Relaxed structures from a DFT study of interstitial C in SiC (P63mc); 4H polytype

They can include metastable forms, forms that only their symmetry keeps from distorting, and reference structures, such as a clean host or a free molecule. Many lattices were held, and may come from another functional. Learned potentials proposed many of the starting structures, and made any amorphous part.

A supercell with the defect (49 C and 48 Si atoms, charge -2), relaxed in r2SCAN:
97
Lattice="9.2337 5.3311 0 -9.2337 5.3311 0 0 5.3311 10.0772" pbc="T T T"
Si 4.611 2.693 0.002
Si 0.009 10.637 0.019
Si -3.129 5.388 0.066
Si 4.543 8.019 0.063
C -1.549 2.674 1.83
C 1.543 2.66 1.886
C -6.153 5.329 1.891
C 0.002 5.313 1.866
C 3.076 5.332 1.889
C 6.152 5.333 1.886
C -3.082 5.364 1.939
C -4.618 8.007 1.897
C -1.535 7.994 1.894
C 1.546 7.993 1.883
C 4.591 7.988 1.935
C 0.017 10.653 1.903
Si -0.032 1.793 2.483
Si -4.615 4.445 2.534
Si -1.539 4.415 2.496
Si 1.538 4.432 2.513
Si 4.619 4.452 2.521
Si -6.157 7.107 2.521
Si -3.079 7.125 2.549
Si 0.021 7.085 2.491
Si 3.075 7.098 2.54
Si 6.182 7.125 2.494
Si -1.536 9.783 2.512
Si 1.544 9.769 2.53
C 0.064 7.072 4.349
C -1.531 4.443 4.41
C 1.55 4.427 4.409
C -6.15 7.101 4.412
C -3.074 7.128 4.435
C 3.096 7.097 4.421
C 6.166 7.104 4.406
C -4.619 9.778 4.413
C -1.541 9.774 4.401
C 1.552 9.765 4.424
C 4.624 9.778 4.421
C 0.001 12.433 4.398
Si -3.061 5.341 5.046
Si 3.077 5.326 5.048
Si -7.699 7.982 5.033
Si -1.462 7.969 4.969
Si 1.566 7.984 5.043
Si 4.636 7.999 5.037
Si 7.699 7.995 5.036
Si -3.082 10.661 5.042
Si -0.002 10.657 5.035
Si 0.01 5.318 5.051
Si -4.623 8.012 5.051
Si 3.088 10.662 5.053
C -1.081 7.8 6.698
C 0.035 5.252 6.934
C -4.745 8.03 6.914
C 1.673 7.99 6.919
C 4.648 8.028 6.922
C -6.163 10.666 6.935
C -3.136 10.716 6.923
C -0.006 10.652 6.92
C 3.096 10.676 6.937
C 6.165 10.675 6.918
C -1.543 13.307 6.93
C 1.506 13.293 6.92
Si 0.128 8.861 7.505
Si -1.519 6.221 7.566
Si 1.534 6.217 7.555
Si -6.239 8.885 7.555
Si 3.135 8.904 7.557
Si 6.176 8.9 7.55
Si -1.559 11.52 7.568
Si 1.537 11.54 7.555
Si -4.642 11.606 7.56
Si 4.646 11.602 7.567
Si -0.006 14.178 7.557
Si -3.404 9.044 7.719
C -2.022 8.063 7.799
C 0.067 8.895 9.407
C -1.497 6.125 9.479
C 1.534 6.221 9.458
C -6.215 8.891 9.454
C 3.092 8.904 9.454
C 6.151 8.886 9.452
C -1.557 11.536 9.464
C -4.647 11.6 9.461
C 1.538 11.552 9.451
C 4.624 11.58 9.465
C -0.008 14.189 9.457
C -3.3 9.017 9.608
Si -1.622 8.024 9.675
Si 1.543 8.003 10.072
Si 0.001 10.632 10.055
Si -6.168 10.67 10.073
Si 3.083 10.673 10.07
Si 6.179 10.669 10.072
Si -1.546 13.321 10.075
Si 1.518 13.319 10.074

A supercell with the defect (49 C and 48 Si atoms, charge -2), relaxed in HSE06:
97
Lattice="9.2337 5.3311 0 -9.2337 5.3311 0 0 5.3311 10.0772" pbc="T T T"
Si 4.611 2.694 0.002
Si 0.01 10.638 0.018
Si -3.129 5.389 0.066
Si 4.542 8.018 0.063
C -1.55 2.674 1.826
C 1.544 2.659 1.887
C -6.153 5.329 1.892
C 0.002 5.313 1.866
C 3.075 5.332 1.889
C 6.153 5.333 1.886
C -3.082 5.365 1.939
C -4.618 8.007 1.897
C -1.535 7.994 1.895
C 1.546 7.993 1.884
C 4.591 7.988 1.936
C 0.017 10.653 1.904
Si -0.033 1.794 2.482
Si -4.615 4.445 2.534
Si -1.539 4.413 2.495
Si 1.538 4.432 2.513
Si 4.619 4.453 2.521
Si -6.157 7.106 2.521
Si -3.079 7.126 2.55
Si 0.021 7.084 2.491
Si 3.074 7.098 2.541
Si 6.182 7.126 2.492
Si -1.536 9.782 2.513
Si 1.544 9.769 2.531
C 0.064 7.071 4.349
C -1.531 4.442 4.41
C 1.549 4.426 4.409
C -6.15 7.101 4.412
C -3.074 7.128 4.436
C 3.096 7.097 4.422
C 6.166 7.104 4.405
C -4.619 9.778 4.412
C -1.541 9.773 4.403
C 1.552 9.765 4.425
C 4.624 9.778 4.422
C 0.001 12.432 4.397
Si -3.061 5.341 5.045
Si 3.077 5.326 5.048
Si -7.7 7.982 5.032
Si -1.461 7.967 4.969
Si 1.565 7.985 5.045
Si 4.635 7.999 5.036
Si 7.699 7.994 5.035
Si -3.083 10.662 5.041
Si -0.002 10.656 5.035
Si 0.009 5.317 5.052
Si -4.624 8.013 5.051
Si 3.088 10.662 5.054
C -1.081 7.793 6.7
C 0.037 5.248 6.935
C -4.747 8.032 6.914
C 1.674 7.991 6.92
C 4.648 8.03 6.922
C -6.164 10.666 6.936
C -3.14 10.72 6.922
C -0.007 10.651 6.92
C 3.098 10.678 6.939
C 6.166 10.675 6.917
C -1.543 13.306 6.93
C 1.505 13.291 6.92
Si 0.126 8.859 7.508
Si -1.515 6.216 7.565
Si 1.532 6.217 7.555
Si -6.241 8.885 7.555
Si 3.136 8.906 7.557
Si 6.177 8.901 7.551
Si -1.561 11.518 7.567
Si 1.537 11.538 7.555
Si -4.644 11.608 7.56
Si 4.65 11.605 7.568
Si -0.005 14.175 7.558
Si -3.406 9.047 7.719
C -2.017 8.074 7.796
C 0.068 8.894 9.408
C -1.496 6.127 9.476
C 1.535 6.221 9.458
C -6.214 8.891 9.454
C 3.092 8.904 9.455
C 6.152 8.886 9.452
C -1.557 11.536 9.464
C -4.647 11.6 9.461
C 1.538 11.552 9.451
C 4.625 11.58 9.466
C -0.008 14.189 9.458
C -3.3 9.017 9.608
Si -1.624 8.026 9.668
Si 1.544 8.002 10.072
Si 0.001 10.632 10.054
Si -6.167 10.669 10.073
Si 3.083 10.673 10.069
Si 6.18 10.671 10.071
Si -1.546 13.321 10.075
Si 1.518 13.318 10.075

A supercell with the defect (49 C and 48 Si atoms, charge -2), relaxed in PBEsol:
97
Lattice="9.2337 5.3311 0 -9.2337 5.3311 0 0 5.3311 10.0772" pbc="T T T"
Si 4.611 2.695 0.001
Si 0.013 10.634 0.021
Si -3.127 5.396 0.068
Si 4.54 8.017 0.063
C -1.549 2.673 1.807
C 1.544 2.659 1.887
C -6.152 5.328 1.89
C 0.002 5.314 1.866
C 3.075 5.331 1.888
C 6.152 5.333 1.884
C -3.08 5.366 1.941
C -4.619 8.007 1.896
C -1.535 7.995 1.895
C 1.546 7.993 1.884
C 4.592 7.987 1.937
C 0.019 10.653 1.906
Si -0.032 1.792 2.481
Si -4.614 4.445 2.533
Si -1.538 4.415 2.493
Si 1.538 4.432 2.513
Si 4.618 4.453 2.521
Si -6.157 7.106 2.521
Si 0.02 7.085 2.491
Si 3.073 7.097 2.543
Si 6.182 7.124 2.49
Si -1.536 9.783 2.511
Si 1.546 9.768 2.532
Si -3.08 7.128 2.551
C -1.531 4.441 4.406
C 1.549 4.427 4.408
C -6.15 7.1 4.411
C -3.076 7.128 4.436
C 0.063 7.071 4.351
C 3.095 7.097 4.423
C 6.167 7.105 4.401
C -4.619 9.779 4.412
C -1.542 9.773 4.402
C 1.553 9.765 4.426
C 4.625 9.778 4.42
C -0.001 12.432 4.394
Si -3.061 5.341 5.044
Si 3.076 5.326 5.049
Si -7.699 7.981 5.031
Si -4.625 8.013 5.049
Si -1.465 7.969 4.967
Si 1.563 7.985 5.046
Si 4.636 8 5.034
Si 7.699 7.994 5.036
Si -3.082 10.663 5.04
Si -0.002 10.655 5.035
Si 0.009 5.317 5.05
Si 3.089 10.661 5.055
C -1.09 7.797 6.707
C 0.036 5.247 6.933
C -4.746 8.029 6.911
C 1.673 7.989 6.921
C 4.648 8.03 6.92
C -6.164 10.666 6.936
C -3.136 10.722 6.92
C -0.007 10.651 6.921
C 3.099 10.678 6.939
C 6.168 10.675 6.918
C -1.544 13.304 6.929
C 1.505 13.29 6.918
Si 0.131 8.863 7.512
Si 6.176 8.9 7.548
Si -1.511 6.202 7.569
Si 1.532 6.218 7.556
Si -6.243 8.885 7.554
Si 3.137 8.907 7.557
Si -1.559 11.52 7.568
Si 1.538 11.538 7.555
Si -4.645 11.609 7.559
Si 4.652 11.605 7.568
Si -0.006 14.171 7.557
Si -3.417 9.055 7.721
C -2.022 8.068 7.803
C 0.064 8.895 9.41
C 6.152 8.886 9.45
C -1.495 6.127 9.48
C 1.535 6.221 9.459
C -6.213 8.891 9.452
C 3.092 8.905 9.453
C -1.556 11.539 9.464
C -4.646 11.601 9.459
C 1.539 11.552 9.45
C 4.625 11.581 9.465
C -0.007 14.189 9.456
C -3.298 9.02 9.613
Si -1.622 8.025 9.701
Si 1.545 8.003 10.072
Si 0.002 10.634 10.054
Si -6.164 10.668 10.072
Si 3.083 10.673 10.069
Si 6.178 10.669 10.071
Si -1.546 13.323 10.074
Si 1.518 13.318 10.074

A supercell with the defect (49 C and 48 Si atoms, charge -2), relaxed in RPBE:
97
Lattice="9.2337 5.3311 0 -9.2337 5.3311 0 0 5.3311 10.0772" pbc="T T T"
Si 4.611 2.695 0.001
Si 0.013 10.634 0.021
Si -3.127 5.396 0.068
Si 4.54 8.017 0.064
C -1.549 2.673 1.807
C 1.543 2.659 1.887
C -6.152 5.328 1.89
C 0.002 5.314 1.866
C 3.075 5.331 1.888
C 6.152 5.333 1.885
C -3.08 5.366 1.941
C -4.619 8.007 1.896
C -1.535 7.995 1.894
C 1.546 7.994 1.883
C 4.591 7.987 1.938
C 0.019 10.653 1.906
Si -0.032 1.793 2.481
Si -4.614 4.445 2.533
Si -1.538 4.415 2.494
Si 1.538 4.432 2.513
Si 4.618 4.453 2.521
Si -6.157 7.106 2.521
Si 0.02 7.085 2.49
Si 3.073 7.097 2.543
Si 6.182 7.125 2.491
Si -1.536 9.784 2.511
Si 1.546 9.768 2.532
Si -3.08 7.128 2.55
C 0.064 7.071 4.348
C -1.531 4.441 4.406
C 1.548 4.427 4.408
C -6.15 7.1 4.411
C -3.076 7.128 4.435
C 3.095 7.097 4.423
C 6.167 7.105 4.401
C -4.619 9.779 4.411
C -1.543 9.773 4.401
C 1.552 9.765 4.426
C 4.625 9.779 4.42
C -0.001 12.432 4.394
Si -3.06 5.341 5.044
Si 3.076 5.326 5.049
Si -7.7 7.981 5.031
Si -4.625 8.013 5.048
Si -1.465 7.969 4.963
Si 1.562 7.985 5.046
Si 4.636 8 5.034
Si 7.699 7.995 5.036
Si -3.082 10.662 5.039
Si -0.003 10.655 5.035
Si 0.009 5.318 5.051
Si 3.088 10.661 5.055
C -1.087 7.795 6.699
C 0.035 5.248 6.935
C -4.745 8.029 6.91
C 1.673 7.989 6.922
C 4.648 8.03 6.92
C -6.164 10.666 6.936
C -3.136 10.721 6.92
C -0.008 10.651 6.921
C 3.099 10.678 6.939
C 6.167 10.674 6.918
C -1.544 13.305 6.929
C 1.505 13.29 6.917
Si 0.126 8.862 7.512
Si 6.176 8.9 7.549
Si -1.513 6.207 7.569
Si 1.532 6.218 7.556
Si -6.241 8.885 7.554
Si 3.137 8.907 7.558
Si -1.559 11.52 7.568
Si 1.537 11.537 7.555
Si -4.644 11.607 7.559
Si 4.651 11.604 7.569
Si -0.006 14.172 7.558
Si -3.415 9.054 7.722
C -2.02 8.069 7.804
C 0.065 8.895 9.412
C 6.152 8.886 9.45
C -1.495 6.126 9.481
C 1.535 6.221 9.459
C -6.213 8.891 9.452
C 3.092 8.905 9.453
C -1.556 11.538 9.464
C -4.646 11.601 9.459
C 1.539 11.552 9.45
C 4.625 11.581 9.466
C -0.007 14.189 9.456
C -3.297 9.019 9.615
Si -1.62 8.024 9.701
Si 1.546 8.003 10.073
Si 0.002 10.634 10.055
Si -6.165 10.668 10.072
Si 3.083 10.673 10.069
Si 6.178 10.668 10.071
Si -1.547 13.322 10.074
Si 1.518 13.318 10.074
